Relaxed crystal structures

Li2Tl2GeTe4 (Fmm2), relaxed in r2SCAN+rVV10:
{"group": "Fmm2", "cell": {"a": 12.136, "b": 11.995, "c": 7.208}, "sites": [["Li", "8d", 0.119, 0, 0], ["Tl", "8b", 0.25, 0.25, 0.1128], ["Ge", "4a", 0, 0, 0.5899], ["Te", "8c", 0, 0.17, 0.8174], ["Te", "8d", 0.1691, 0, 0.3673]]}

Cs2HgGeTe4 (I-42m), relaxed in r2SCAN+rVV10:
{"group": "I-42m", "cell": {"a": 9.038, "c": 7.433}, "sites": [["Cs", "4c", 0, 0.5, 0], ["Hg", "2a", 0, 0, 0], ["Ge", "2b", 0, 0, 0.5], ["Te", "8i", 0.1586, 0.1586, 0.2761]]}

Li2Tl2GeTe4 (Ibam), relaxed in r2SCAN+rVV10:
{"group": "Ibam", "cell": {"a": 6.28, "b": 12.18, "c": 14.537}, "sites": [["Ge", "4a", 0, 0, 0.25], ["Li", "8g", 0, 0.2717, 0.25], ["Tl", "8j", 0.2625, 0.3863, 0], ["Te", "16k", 0.2203, 0.1206, 0.1376]]}
